Relaxed structures from a DFT study of Al substituting for Sc at the coincidence interface of Al3Sc(111) with N-terminated TiN(111)

They can include metastable forms and reference structures, such as a clean host or a free molecule. Learned potentials proposed many of the starting structures, and made any amorphous part.

A periodic cell (Al55N48Sc17Ti36), relaxed in r2SCAN with the first 36 atoms held:
156
Lattice="8.6688 5.0049 0 -8.6688 5.0049 0 2.8896 -1.6683 21.8474" pbc="T T T"
Ti 1.438 -0.829 17.757
Ti -2.889 1.67 17.79
Ti -0.014 1.67 17.79
Ti 2.89 1.67 17.79
Ti 5.765 1.67 17.79
Ti -4.341 4.185 17.79
Ti -1.451 4.177 17.757
Ti 1.438 4.185 17.79
Ti 4.328 4.176 17.757
Ti 7.218 4.185 17.79
Ti 0.001 6.675 17.79
Ti 2.876 6.675 17.79
N 0.024 -0.012 19.089
N 2.853 -0.012 19.089
N -1.451 2.543 19.089
N 4.328 2.543 19.089
N -2.866 4.993 19.089
N -0.037 4.993 19.089
N 2.913 4.993 19.089
N 5.742 4.993 19.089
N 1.438 7.548 19.089
N -4.341 2.508 19.23
N 1.438 2.508 19.23
N 7.218 2.508 19.23
Al 1.438 0.788 20.223
Al -5.83 3.368 20.223
Al -2.852 3.368 20.223
Al -0.051 3.368 20.223
Al 2.928 3.368 20.223
Al 5.728 3.368 20.223
Al 8.707 3.368 20.223
Al -1.451 5.793 20.223
Al 4.328 5.793 20.223
Sc -1.451 0.84 20.412
Sc 4.328 0.84 20.412
Sc 1.438 5.845 20.412
Sc -1.453 0.842 0.824
Al 1.437 0.832 0.843
Al -5.795 3.349 0.841
Al -2.888 3.349 0.849
Al -0.016 3.349 0.848
Al 2.889 3.349 0.843
Al 5.763 3.348 0.841
Sc -4.342 5.846 0.824
Al -1.452 5.836 0.85
Sc 1.437 5.845 0.824
Al 4.328 5.837 0.842
Al 0 8.352 0.844
Al -2.892 1.672 3.219
Al -0.012 1.673 3.219
Al 2.887 1.673 3.213
Sc -7.232 4.177 3.196
Al -4.343 4.183 3.22
Sc -1.453 4.177 3.229
Al 1.438 4.182 3.22
Sc 4.327 4.177 3.196
Al 7.217 4.183 3.213
Al -2.902 6.678 3.218
Al -0.003 6.678 3.219
Al 2.878 6.677 3.212
Al -0.015 0.01 5.565
Sc -4.336 2.514 5.598
Al -1.452 2.513 5.606
Sc 1.432 2.515 5.597
Al 4.327 2.504 5.565
Al -5.782 5.017 5.566
Al -2.895 5.011 5.606
Al -0.01 5.011 5.607
Al 2.877 5.017 5.565
Al 5.778 5.015 5.565
Sc -1.452 7.508 5.597
Al 1.438 7.509 5.566
Al 1.421 0.866 7.941
Al -5.756 3.345 7.944
Al 2.855 3.346 7.941
Al 5.785 3.318 7.942
Sc 7.218 5.803 7.936
Sc -4.38 5.87 7.936
Sc 1.478 5.868 7.936
Al 4.344 5.87 7.941
Al -0.02 8.322 7.941
Al -2.864 3.362 8.037
Al -0.038 3.362 8.039
Al -1.452 5.81 8.039
Sc -7.231 4.179 10.214
Sc 4.327 4.18 10.215
Al -2.837 1.671 10.385
Al -0.065 1.671 10.384
Al 2.924 1.653 10.393
Al -4.318 4.235 10.384
Al -1.452 4.18 10.401
Al 1.413 4.234 10.385
Al 7.217 4.227 10.393
Al -2.931 6.633 10.384
Al 0.028 6.633 10.385
Al 2.842 6.659 10.391
N -4.331 2.518 11.375
N 1.429 2.518 11.376
N 7.217 2.501 11.376
N -0.044 0.036 11.522
N 2.925 0.027 11.52
N -1.451 2.542 11.47
N 4.334 2.466 11.521
N -2.87 4.998 11.47
N -0.033 4.998 11.47
N 2.84 5.031 11.521
N 5.81 5.042 11.52
N 1.433 7.47 11.521
Ti 1.44 0.832 12.821
Ti -5.794 3.347 12.821
Ti 2.892 3.347 12.82
Ti 5.766 3.349 12.821
Ti 8.669 3.349 12.82
Ti 4.326 5.837 12.821
Ti 4.314 0.848 12.861
Ti -2.902 3.34 12.851
Ti -0.001 3.34 12.853
Ti 7.216 5.83 12.861
Ti -1.452 5.852 12.854
Ti 1.451 5.854 12.861
N 1.438 -0.827 14.046
N 4.327 4.178 14.046
N -2.901 1.677 14.059
N -0.002 1.677 14.059
N 2.879 1.677 14.059
N 5.776 1.678 14.059
N -4.342 4.172 14.06
N -1.451 4.178 14.051
N 1.438 4.172 14.06
N 7.217 4.173 14.06
N -0.011 6.683 14.06
N 2.886 6.682 14.06
Ti -0.006 0.013 15.303
Ti 2.889 0.003 15.304
Ti -1.451 2.512 15.31
Ti 1.442 2.507 15.307
Ti 4.334 2.506 15.303
Ti 7.218 2.514 15.308
Ti -2.894 5.011 15.31
Ti -0.008 5.011 15.31
Ti 2.878 5.008 15.304
Ti 5.772 5.017 15.303
Ti 1.432 7.511 15.303
Ti 4.324 7.511 15.306
N -1.451 0.841 16.567
N 1.441 0.846 16.552
N 4.328 0.84 16.567
N -5.782 3.338 16.552
N -2.904 3.338 16.552
N 0.002 3.338 16.552
N 2.88 3.338 16.552
N 5.778 3.342 16.552
N 8.657 3.342 16.552
N 1.438 5.845 16.567
N -1.451 5.856 16.553
N 4.326 5.851 16.552

A periodic cell (Al55N48Sc17Ti36), relaxed in r2SCAN with the first 36 atoms held:
156
Lattice="8.6688 5.0049 0 -8.6688 5.0049 0 2.8896 -1.6683 21.8474" pbc="T T T"
Ti 1.438 -0.829 17.757
Ti -2.889 1.67 17.79
Ti -0.014 1.67 17.79
Ti 2.89 1.67 17.79
Ti 5.765 1.67 17.79
Ti -4.341 4.185 17.79
Ti -1.451 4.177 17.757
Ti 1.438 4.185 17.79
Ti 4.328 4.176 17.757
Ti 7.218 4.185 17.79
Ti 0.001 6.675 17.79
Ti 2.876 6.675 17.79
N 0.024 -0.012 19.089
N 2.853 -0.012 19.089
N -1.451 2.543 19.089
N 4.328 2.543 19.089
N -2.866 4.993 19.089
N -0.037 4.993 19.089
N 2.913 4.993 19.089
N 5.742 4.993 19.089
N 1.438 7.548 19.089
N -4.341 2.508 19.23
N 1.438 2.508 19.23
N 7.218 2.508 19.23
Al 1.438 0.788 20.223
Al -5.83 3.368 20.223
Al -2.852 3.368 20.223
Al -0.051 3.368 20.223
Al 2.928 3.368 20.223
Al 5.728 3.368 20.223
Al 8.707 3.368 20.223
Al -1.451 5.793 20.223
Al 4.328 5.793 20.223
Sc -1.451 0.84 20.412
Sc 4.328 0.84 20.412
Sc 1.438 5.845 20.412
Sc -1.453 0.84 0.828
Al 1.437 0.83 0.843
Al -5.795 3.348 0.843
Al -2.889 3.349 0.845
Al -0.019 3.35 0.835
Al 2.89 3.349 0.847
Al 5.764 3.349 0.844
Sc -4.342 5.846 0.838
Al -1.451 5.836 0.844
Sc 1.437 5.845 0.828
Al 4.327 5.833 0.838
Al 0.004 8.355 0.836
Al -2.893 1.675 3.212
Al -0.011 1.672 3.213
Al 2.885 1.673 3.234
Sc -7.231 4.177 3.196
Al -4.342 4.18 3.234
Sc -1.453 4.178 3.197
Al 1.439 4.183 3.214
Sc 4.327 4.175 3.197
Al 7.216 4.184 3.214
Al -2.899 6.678 3.234
Al -0.002 6.676 3.214
Al 2.879 6.68 3.212
Al 0.005 0.019 5.576
Al -1.468 2.512 5.574
Sc 1.405 2.528 5.58
Al 4.327 2.458 5.64
Al -5.741 5.038 5.642
Al -2.944 5.037 5.643
Al -0.018 5.024 5.576
Al 2.877 4.998 5.574
Al 5.779 4.997 5.575
Sc -1.418 7.534 5.579
Al 1.455 7.518 5.575
Sc 4.328 7.48 5.579
Sc -1.449 0.842 7.942
Al 1.485 0.863 7.948
Al -0.003 3.342 7.932
Al 2.89 3.296 7.948
Al 5.766 3.296 7.947
Al -5.743 3.375 7.95
Al -2.937 3.375 7.948
Sc 1.438 5.848 7.942
Al -1.499 5.867 7.948
Al 4.328 5.852 7.932
Al -0.01 8.346 7.929
Al -4.339 5.853 8.154
Sc -1.431 4.167 10.214
Sc 4.326 4.204 10.213
Sc 1.417 9.172 10.214
Al -2.854 1.657 10.394
Al -0.044 1.65 10.393
Al 2.897 1.67 10.382
Al -4.342 4.195 10.382
Al 1.443 4.227 10.394
Al 7.212 4.227 10.396
Al -2.911 6.674 10.382
Al 0.032 6.654 10.394
Al 2.841 6.663 10.392
N 1.43 2.518 11.406
N 7.225 2.517 11.406
N 4.328 7.507 11.407
N -0.039 0.028 11.532
N 2.921 0.031 11.486
N -1.452 2.473 11.531
N 4.328 2.468 11.488
N -2.935 5.035 11.488
N 0.026 5.034 11.53
N 2.85 5.032 11.532
N 5.806 5.032 11.53
N 1.439 7.478 11.531
Ti 1.444 0.831 12.825
Ti 4.327 0.841 12.845
Ti -0.01 3.346 12.834
Ti 2.897 3.343 12.824
Ti 5.76 3.344 12.825
Ti 8.666 3.346 12.833
Ti -5.791 3.354 12.824
Ti -2.891 3.355 12.823
Ti -1.459 5.837 12.825
Ti 4.327 5.841 12.833
Ti -1.452 0.842 12.862
Ti 1.438 5.847 12.862
N 1.436 -0.828 14.05
N -1.45 4.177 14.05
N -2.902 1.681 14.064
N 0 1.677 14.064
N 2.878 1.678 14.06
N 5.776 1.678 14.059
N -4.341 4.173 14.06
N 1.44 4.17 14.064
N 4.327 4.18 14.051
N 7.216 4.17 14.064
N -0.014 6.682 14.064
N 2.888 6.686 14.064
Ti -0.004 0.01 15.31
Ti 2.884 0.007 15.305
Ti -4.341 2.509 15.307
Ti -1.454 2.51 15.31
Ti 1.438 2.509 15.308
Ti 4.328 2.508 15.304
Ti 7.217 2.51 15.308
Ti -2.897 5.012 15.304
Ti -0.01 5.014 15.31
Ti 2.883 5.008 15.31
Ti 5.773 5.008 15.31
Ti 1.441 7.516 15.31
N -1.452 0.841 16.567
N 1.44 0.848 16.553
N 4.328 0.84 16.567
N -5.779 3.341 16.553
N -2.902 3.341 16.554
N 0 3.34 16.553
N 2.878 3.338 16.554
N 5.778 3.338 16.554
N 8.657 3.34 16.553
N 1.439 5.845 16.567
N -1.453 5.853 16.554
N 4.328 5.853 16.553

A periodic cell (Al54N48Sc18Ti36), relaxed in r2SCAN with the first 36 atoms held:
156
Lattice="8.6688 5.0049 0 -8.6688 5.0049 0 2.8896 -1.6683 21.8474" pbc="T T T"
Ti 1.438 -0.829 17.757
Ti -2.889 1.67 17.79
Ti -0.014 1.67 17.79
Ti 2.89 1.67 17.79
Ti 5.765 1.67 17.79
Ti -4.341 4.185 17.79
Ti -1.451 4.177 17.757
Ti 1.438 4.185 17.79
Ti 4.328 4.176 17.757
Ti 7.218 4.185 17.79
Ti 0.001 6.675 17.79
Ti 2.876 6.675 17.79
N 0.024 -0.012 19.089
N 2.853 -0.012 19.089
N -1.451 2.543 19.089
N 4.328 2.543 19.089
N -2.866 4.993 19.089
N -0.037 4.993 19.089
N 2.913 4.993 19.089
N 5.742 4.993 19.089
N 1.438 7.548 19.089
N -4.341 2.508 19.23
N 1.438 2.508 19.23
N 7.218 2.508 19.23
Al 1.438 0.788 20.223
Al -5.83 3.368 20.223
Al -2.852 3.368 20.223
Al -0.051 3.368 20.223
Al 2.928 3.368 20.223
Al 5.728 3.368 20.223
Al 8.707 3.368 20.223
Al -1.451 5.793 20.223
Al 4.328 5.793 20.223
Sc -1.451 0.84 20.412
Sc 4.328 0.84 20.412
Sc 1.438 5.845 20.412
Sc -1.452 0.841 0.823
Al 1.438 0.83 0.838
Al -5.796 3.349 0.837
Al -2.887 3.349 0.839
Al -0.017 3.35 0.837
Al 2.892 3.349 0.839
Al 5.762 3.35 0.837
Sc -4.342 5.846 0.823
Al -1.452 5.835 0.838
Sc 1.437 5.846 0.823
Al 4.327 5.835 0.838
Al 0.002 8.355 0.839
Al -2.892 1.673 3.208
Al -0.011 1.673 3.207
Al 2.888 1.673 3.208
Sc -7.231 4.177 3.19
Al -4.341 4.183 3.209
Sc -1.452 4.177 3.19
Al 1.438 4.183 3.209
Sc 4.327 4.177 3.19
Al 7.217 4.183 3.209
Al -2.901 6.678 3.207
Al -0.002 6.678 3.208
Al 2.879 6.678 3.207
Al -0.011 0.01 5.563
Sc -4.341 2.511 5.581
Al -1.451 2.505 5.562
Sc 1.439 2.511 5.581
Al 4.328 2.505 5.562
Al -5.781 5.015 5.563
Al -2.901 5.015 5.562
Al -0.003 5.015 5.563
Al 2.878 5.015 5.563
Al 5.777 5.015 5.563
Sc -1.451 7.516 5.581
Al 1.438 7.51 5.562
Sc -1.45 0.842 7.948
Al 1.439 0.853 7.933
Al -5.775 3.338 7.934
Al -2.906 3.338 7.931
Al 0.004 3.338 7.934
Al 2.874 3.338 7.932
Al 5.783 3.339 7.934
Sc -4.34 5.847 7.948
Sc 1.439 5.847 7.948
Al -1.451 5.859 7.932
Al 4.328 5.858 7.933
Al -0.016 8.344 7.932
Sc -7.231 4.18 10.208
Sc -1.452 4.18 10.208
Sc 4.327 4.18 10.208
Al -2.853 1.651 10.396
Al -0.05 1.652 10.394
Al 2.927 1.652 10.395
Al -4.342 4.231 10.396
Al 1.438 4.231 10.396
Al 7.217 4.231 10.395
Al -2.94 6.657 10.394
Al 0.038 6.657 10.396
Al 2.84 6.657 10.393
N -4.341 2.513 11.389
N 1.439 2.513 11.389
N 7.218 2.513 11.389
N -0.038 0.027 11.531
N 2.914 0.027 11.529
N -1.451 2.477 11.53
N 4.328 2.477 11.53
N -2.927 5.031 11.531
N 0.024 5.032 11.529
N 2.852 5.032 11.531
N 5.804 5.032 11.53
N 1.439 7.481 11.53
Ti 1.438 0.834 12.83
Ti -5.792 3.348 12.83
Ti -2.889 3.348 12.829
Ti -0.013 3.347 12.831
Ti 2.89 3.348 12.829
Ti 5.766 3.348 12.83
Ti 8.669 3.348 12.829
Ti -1.452 5.839 12.83
Ti 4.327 5.839 12.83
Ti -1.452 0.842 12.862
Ti 4.328 0.842 12.862
Ti 1.438 5.847 12.862
N 1.438 -0.827 14.051
N -2.902 1.678 14.065
N -0.001 1.678 14.065
N 2.877 1.679 14.065
N 5.778 1.679 14.065
N -4.342 4.171 14.066
N -1.452 4.178 14.051
N 1.438 4.171 14.066
N 4.328 4.178 14.051
N 7.217 4.171 14.066
N -0.012 6.684 14.065
N 2.889 6.684 14.065
Ti -0.007 0.007 15.309
Ti 2.883 0.007 15.31
Ti -4.341 2.509 15.31
Ti -1.451 2.509 15.31
Ti 1.438 2.51 15.31
Ti 4.328 2.51 15.309
Ti 7.218 2.509 15.31
Ti -2.896 5.012 15.309
Ti -0.006 5.012 15.309
Ti 2.883 5.012 15.31
Ti 5.773 5.012 15.31
Ti 1.439 7.514 15.309
N -1.451 0.841 16.569
N 1.438 0.848 16.554
N 4.328 0.841 16.569
N -5.78 3.34 16.554
N -2.901 3.34 16.555
N -0.001 3.34 16.554
N 2.877 3.34 16.554
N 5.779 3.34 16.554
N 8.657 3.34 16.554
N 1.439 5.846 16.569
N -1.451 5.853 16.554
N 4.328 5.853 16.554

A slab (Al55N48Sc17Ti36), relaxed in r2SCAN with the first 36 atoms held:
156
Lattice="8.6688 5.0049 0 -8.6688 5.0049 0 0 0 33.49" pbc="T T F"
Ti -2.889 1.67 12.505
Ti -0.014 1.67 12.505
Ti 2.89 1.67 12.505
Ti -7.231 4.176 12.472
Ti -4.341 4.185 12.505
Ti -1.452 4.176 12.472
Ti 1.438 4.185 12.505
Ti 4.328 4.176 12.472
Ti 7.217 4.185 12.505
Ti -2.904 6.675 12.505
Ti 0.001 6.675 12.505
Ti 2.876 6.675 12.505
N -1.452 2.543 13.804
N 4.328 2.543 13.804
N -8.645 4.993 13.804
N -5.816 4.993 13.804
N -2.866 4.993 13.804
N -0.037 4.993 13.804
N 2.913 4.993 13.804
N 5.742 4.993 13.804
N 1.438 7.548 13.804
N -4.341 2.508 13.945
N 1.438 2.508 13.945
N -1.451 7.513 13.945
Al -5.83 3.368 14.939
Al -2.852 3.368 14.939
Al -0.051 3.368 14.939
Al 2.928 3.368 14.939
Al 5.728 3.368 14.939
Al -7.231 5.793 14.939
Al -1.451 5.793 14.939
Al 4.328 5.793 14.939
Al 0.038 8.373 14.939
Sc -1.452 0.84 15.127
Sc -4.341 5.845 15.127
Sc 1.438 5.845 15.127
Al -1.452 4.176 5.516
N -1.451 2.596 6.437
N -2.82 4.966 6.436
N -0.083 4.966 6.436
N -0.01 0.018 6.493
N -5.773 5.006 6.493
N 2.87 5.007 6.493
N 5.776 5.023 6.493
N -4.331 7.503 6.493
N 1.429 7.503 6.493
N -4.318 2.522 6.551
N 1.415 2.522 6.551
N -1.451 7.486 6.551
Ti -1.451 0.847 7.311
Ti -4.335 5.84 7.311
Ti 1.432 5.84 7.311
Ti 2.902 3.336 7.36
Ti 5.768 3.361 7.36
Ti -7.216 5.83 7.36
Ti 4.313 5.83 7.36
Ti 2.864 8.341 7.361
Ti -0.002 8.366 7.361
Ti -2.969 3.299 7.541
Ti 0.067 3.299 7.541
Ti -1.451 5.929 7.541
N -2.888 1.677 8.838
N -0.015 1.677 8.839
N -7.231 4.176 8.833
N -4.334 4.181 8.839
N 1.431 4.181 8.839
N 4.328 4.176 8.833
N 7.217 4.192 8.838
N -5.773 6.671 8.836
N -2.897 6.67 8.839
N -0.006 6.67 8.838
N 2.869 6.67 8.837
N -1.452 4.176 8.9
Ti -0.006 0.02 10.039
Ti -5.773 5.002 10.039
Ti 2.871 5.003 10.039
Ti 5.773 5.024 10.039
Ti -4.329 7.505 10.039
Ti 1.426 7.504 10.039
Ti -1.452 2.506 10.087
Ti 1.461 2.494 10.07
Ti -2.896 5.01 10.087
Ti -0.006 5.01 10.087
Ti -1.451 7.539 10.071
Ti 4.305 7.499 10.071
N 1.441 0.839 11.281
N -2.909 3.334 11.289
N 0.006 3.334 11.289
N 2.885 3.339 11.281
N 5.774 3.345 11.281
N -4.346 5.847 11.296
N 1.443 5.847 11.296
N 4.324 5.844 11.281
N 7.218 5.839 11.296
N -1.451 5.859 11.289
N -0.008 8.35 11.281
N 2.881 8.344 11.281
Al -2.905 1.682 17.402
Al 0.004 1.683 17.403
Al 2.874 1.681 17.406
Sc -7.231 4.177 17.384
Al -4.341 4.165 17.399
Sc -1.451 4.178 17.383
Al 1.438 4.165 17.403
Sc 4.328 4.178 17.383
Al -2.886 6.687 17.399
Al -0.016 6.686 17.402
Al 2.892 6.686 17.401
Al -1.451 9.171 17.399
Sc -4.342 2.511 19.749
Al -0.006 0.007 19.771
Al -1.453 2.514 19.773
Sc 1.438 2.51 19.756
Al 4.328 2.514 19.774
Al -5.788 5.011 19.773
Al -2.896 5.013 19.769
Al -0.008 5.013 19.773
Al 2.883 5.013 19.771
Al 5.771 5.013 19.77
Sc -1.452 7.516 19.75
Al 1.438 7.517 19.771
Sc -1.447 0.849 22.142
Al 1.436 0.844 22.137
Al -2.891 3.346 22.119
Al -0.009 3.348 22.134
Al 2.883 3.347 22.135
Al 5.765 3.345 22.123
Al -5.788 3.353 22.121
Al -1.449 5.845 22.124
Sc 1.436 5.842 22.143
Al 4.322 5.845 22.122
Sc -4.349 5.854 22.14
Al -0.007 8.358 22.122
Al -2.873 1.674 24.52
Al -4.353 4.214 24.516
Sc -1.468 4.19 24.454
Sc 4.334 4.191 24.453
Al 7.219 4.214 24.518
Al -2.931 6.678 24.523
Al 0.009 6.667 24.523
Al 2.857 6.666 24.52
Sc 1.434 9.175 24.453
Al 0.015 1.696 24.637
Al 2.852 1.696 24.633
Al 1.434 4.154 24.638
Sc -4.349 2.523 26.808
Sc -1.46 7.527 26.813
Al -1.497 2.446 26.875
Al -5.711 5.03 26.87
Al 8.571 5.025 26.874
Al 0.029 5.094 26.878
Al 2.835 5.093 26.875
Al -4.313 7.452 26.877
Al -2.9 5.023 26.979
Al 5.759 5.024 26.982
Al 1.432 7.533 26.982

A slab (Al55N48Sc17Ti36), relaxed in r2SCAN with the first 36 atoms held:
156
Lattice="8.6688 5.0049 0 -8.6688 5.0049 0 0 0 33.49" pbc="T T F"
Ti -2.889 1.67 12.505
Ti -0.014 1.67 12.505
Ti 2.89 1.67 12.505
Ti -7.231 4.176 12.472
Ti -4.341 4.185 12.505
Ti -1.452 4.176 12.472
Ti 1.438 4.185 12.505
Ti 4.328 4.176 12.472
Ti 7.217 4.185 12.505
Ti -2.904 6.675 12.505
Ti 0.001 6.675 12.505
Ti 2.876 6.675 12.505
N -1.452 2.543 13.804
N 4.328 2.543 13.804
N -8.645 4.993 13.804
N -5.816 4.993 13.804
N -2.866 4.993 13.804
N -0.037 4.993 13.804
N 2.913 4.993 13.804
N 5.742 4.993 13.804
N 1.438 7.548 13.804
N -4.341 2.508 13.945
N 1.438 2.508 13.945
N -1.451 7.513 13.945
Al -5.83 3.368 14.939
Al -2.852 3.368 14.939
Al -0.051 3.368 14.939
Al 2.928 3.368 14.939
Al 5.728 3.368 14.939
Al -7.231 5.793 14.939
Al -1.451 5.793 14.939
Al 4.328 5.793 14.939
Al 0.038 8.373 14.939
Sc -1.452 0.84 15.127
Sc -4.341 5.845 15.127
Sc 1.438 5.845 15.127
N -0.006 0.004 6.501
N -4.341 2.507 6.502
N -1.451 2.507 6.501
N 1.439 2.507 6.502
N 4.328 2.507 6.501
N -5.786 5.009 6.501
N -2.896 5.009 6.501
N -0.006 5.009 6.501
N 2.884 5.009 6.501
N 5.773 5.009 6.501
N -1.451 7.512 6.502
N 1.439 7.512 6.501
Ti -1.451 0.839 7.329
Ti 1.439 0.838 7.331
Ti -5.786 3.341 7.331
Ti -2.895 3.341 7.331
Ti -0.006 3.341 7.331
Ti 2.884 3.341 7.331
Ti 5.773 3.341 7.331
Ti -4.341 5.843 7.329
Ti -1.451 5.843 7.331
Ti 1.439 5.844 7.329
Ti 4.328 5.843 7.331
Ti -0.006 8.346 7.331
N -2.896 1.673 8.867
N -0.007 1.673 8.867
N 2.884 1.673 8.867
N -7.23 4.176 8.866
N -4.341 4.176 8.868
N -1.451 4.176 8.866
N 1.439 4.176 8.868
N 4.328 4.176 8.866
N 7.218 4.176 8.868
N -2.896 6.678 8.867
N -0.006 6.678 8.867
N 2.883 6.678 8.867
Ti -0.008 0.007 10.024
Ti -4.34 2.508 10.033
Ti -1.451 2.506 10.025
Ti 1.439 2.508 10.032
Ti 4.328 2.506 10.025
Ti -5.783 5.011 10.024
Ti -2.897 5.012 10.024
Ti -0.004 5.011 10.025
Ti 2.882 5.012 10.024
Ti 5.775 5.011 10.024
Ti -1.451 7.513 10.033
Ti 1.439 7.511 10.024
N -1.452 0.84 11.29
N 1.438 0.844 11.277
N -5.782 3.34 11.276
N -2.9 3.34 11.276
N -0.002 3.34 11.276
N 2.879 3.34 11.276
N 5.777 3.34 11.276
N -4.341 5.845 11.29
N -1.451 5.849 11.277
N 1.438 5.845 11.29
N 4.328 5.849 11.277
N -0.01 8.345 11.276
Al -2.905 1.681 17.404
Al 0.002 1.681 17.406
Al 2.875 1.681 17.408
Sc -7.23 4.177 17.383
Al -4.342 4.165 17.4
Sc -1.451 4.177 17.382
Al 1.438 4.167 17.405
Sc 4.328 4.177 17.383
Al -2.887 6.687 17.401
Al -0.015 6.685 17.404
Al 2.892 6.685 17.401
Al -1.451 9.17 17.4
Sc -1.453 7.516 19.749
Al -0.007 0.006 19.773
Sc -4.342 2.511 19.75
Al -1.453 2.513 19.773
Sc 1.437 2.51 19.772
Al 4.328 2.513 19.774
Al -5.789 5.011 19.774
Al -2.896 5.012 19.767
Al -0.009 5.013 19.774
Al 2.883 5.013 19.773
Al 5.77 5.012 19.769
Al 1.437 7.518 19.77
Sc -1.451 0.849 22.136
Al -5.789 3.348 22.126
Al -2.897 3.347 22.125
Al -0.011 3.348 22.15
Al 5.77 3.346 22.126
Sc 1.436 5.846 22.137
Al 4.325 5.85 22.129
Sc -4.347 5.852 22.135
Al -1.453 5.851 22.13
Al -0.008 8.353 22.128
Al 1.436 0.843 22.155
Al 2.883 3.348 22.151
Al -2.867 1.686 24.529
Al -4.365 4.212 24.524
Sc -1.504 4.212 24.457
Sc 4.371 4.212 24.459
Al 7.232 4.212 24.526
Al -2.934 6.689 24.528
Al 0.003 6.657 24.529
Al 2.864 6.655 24.53
Sc 1.434 9.134 24.462
Al -0.004 1.689 24.605
Al 2.87 1.687 24.605
Al 1.434 4.172 24.602
Sc -4.349 2.524 26.826
Sc -1.457 7.529 26.827
Al -0.007 0.051 26.931
Al -1.425 2.508 26.931
Al 4.29 2.511 26.936
Al 0.009 5.004 26.937
Al 2.857 5.004 26.93
Al -5.798 5.06 26.931
Al -2.956 5.061 26.98
Al 5.817 5.058 26.992
Al 1.43 7.468 26.998
Al 1.434 2.519 27.053

A slab (Al55N48Sc17Ti36), relaxed in r2SCAN with the first 36 atoms held:
156
Lattice="8.6688 5.0049 0 -8.6688 5.0049 0 0 0 33.49" pbc="T T F"
Ti -2.889 1.67 12.505
Ti -0.014 1.67 12.505
Ti 2.89 1.67 12.505
Ti -7.231 4.176 12.472
Ti -4.341 4.185 12.505
Ti -1.452 4.176 12.472
Ti 1.438 4.185 12.505
Ti 4.328 4.176 12.472
Ti 7.217 4.185 12.505
Ti -2.904 6.675 12.505
Ti 0.001 6.675 12.505
Ti 2.876 6.675 12.505
N -1.452 2.543 13.804
N 4.328 2.543 13.804
N -8.645 4.993 13.804
N -5.816 4.993 13.804
N -2.866 4.993 13.804
N -0.037 4.993 13.804
N 2.913 4.993 13.804
N 5.742 4.993 13.804
N 1.438 7.548 13.804
N -4.341 2.508 13.945
N 1.438 2.508 13.945
N -1.451 7.513 13.945
Al -5.83 3.368 14.939
Al -2.852 3.368 14.939
Al -0.051 3.368 14.939
Al 2.928 3.368 14.939
Al 5.728 3.368 14.939
Al -7.231 5.793 14.939
Al -1.451 5.793 14.939
Al 4.328 5.793 14.939
Al 0.038 8.373 14.939
Sc -1.452 0.84 15.127
Sc -4.341 5.845 15.127
Sc 1.438 5.845 15.127
N -0.006 0.004 6.503
N -4.341 2.507 6.504
N -1.451 2.507 6.502
N 1.439 2.507 6.504
N 4.328 2.507 6.503
N -5.786 5.009 6.503
N -2.896 5.009 6.502
N -0.006 5.009 6.502
N 2.884 5.009 6.503
N 5.773 5.009 6.503
N -1.451 7.512 6.504
N 1.439 7.512 6.503
Ti -1.451 0.839 7.33
Ti 1.439 0.838 7.332
Ti -5.786 3.341 7.332
Ti -2.895 3.341 7.332
Ti -0.006 3.341 7.332
Ti 2.884 3.341 7.332
Ti 5.773 3.341 7.332
Ti -4.34 5.843 7.33
Ti -1.451 5.843 7.332
Ti 1.439 5.843 7.33
Ti 4.328 5.843 7.332
Ti -0.006 8.346 7.332
N -2.896 1.673 8.868
N -0.007 1.673 8.868
N 2.884 1.673 8.868
N -7.23 4.176 8.867
N -4.341 4.176 8.868
N -1.451 4.176 8.866
N 1.438 4.176 8.868
N 4.328 4.176 8.867
N 7.218 4.176 8.869
N -2.896 6.678 8.868
N -0.006 6.678 8.868
N 2.883 6.678 8.868
Ti -0.008 0.007 10.025
Ti -4.341 2.508 10.033
Ti -1.451 2.506 10.025
Ti 1.439 2.508 10.033
Ti 4.329 2.506 10.025
Ti -5.783 5.011 10.025
Ti -2.897 5.012 10.024
Ti -0.004 5.011 10.025
Ti 2.881 5.012 10.025
Ti 5.775 5.011 10.025
Ti -1.451 7.513 10.033
Ti 1.438 7.511 10.025
N -1.451 0.84 11.29
N 1.438 0.844 11.277
N -5.782 3.34 11.277
N -2.9 3.339 11.276
N -0.002 3.34 11.276
N 2.879 3.34 11.277
N 5.777 3.34 11.277
N -4.341 5.845 11.29
N -1.451 5.85 11.277
N 1.438 5.845 11.29
N 4.328 5.849 11.277
N -0.01 8.345 11.277
Al -2.908 1.683 17.402
Al 0.006 1.684 17.399
Al 2.874 1.681 17.397
Sc -7.231 4.178 17.385
Al -4.342 4.162 17.398
Sc -1.452 4.178 17.403
Al 1.438 4.162 17.397
Sc 4.328 4.178 17.384
Al -2.884 6.689 17.399
Al -0.017 6.688 17.402
Al 2.893 6.687 17.396
Al -1.452 9.169 17.394
Sc -4.346 2.51 19.748
Sc 1.44 2.509 19.748
Sc -1.452 7.518 19.748
Al -0.005 0.01 19.767
Al -1.453 2.515 19.788
Al 4.329 2.514 19.768
Al -5.789 5.009 19.769
Al -2.895 5.012 19.788
Al -0.011 5.011 19.789
Al 2.882 5.009 19.767
Al 5.767 5.014 19.769
Al 1.435 7.519 19.769
Al 1.426 0.844 22.132
Al 5.766 3.339 22.128
Al -5.783 3.355 22.13
Al 2.877 3.354 22.128
Al 4.335 5.849 22.131
Sc 7.214 5.819 22.117
Sc -4.371 5.866 22.117
Sc 1.464 5.865 22.118
Al -0.003 8.344 22.13
Al -2.873 3.363 22.184
Al -0.033 3.361 22.183
Al -1.454 5.819 22.185
Al -2.872 1.704 24.516
Al -0.04 1.703 24.516
Sc -7.235 4.186 24.47
Al -4.311 4.206 24.515
Al 1.399 4.205 24.515
Sc 4.32 4.185 24.467
Al 7.212 4.232 24.524
Al -2.898 6.648 24.52
Al -5.751 6.663 24.525
Al -0.015 6.651 24.519
Al 2.836 6.662 24.527
Al -1.455 4.188 24.576
Sc 1.469 2.504 26.819
Sc 4.283 7.509 26.821
Sc -1.46 7.575 26.823
Al -1.459 2.529 26.931
Al -2.899 5.026 26.926
Al -0.017 5.025 26.929
Al -0.03 0.048 26.958
Al 4.338 2.506 26.973
Al -5.765 5.027 26.971
Al 2.849 5.025 26.962
Al 5.775 5.052 26.965
Al 1.415 7.506 26.97
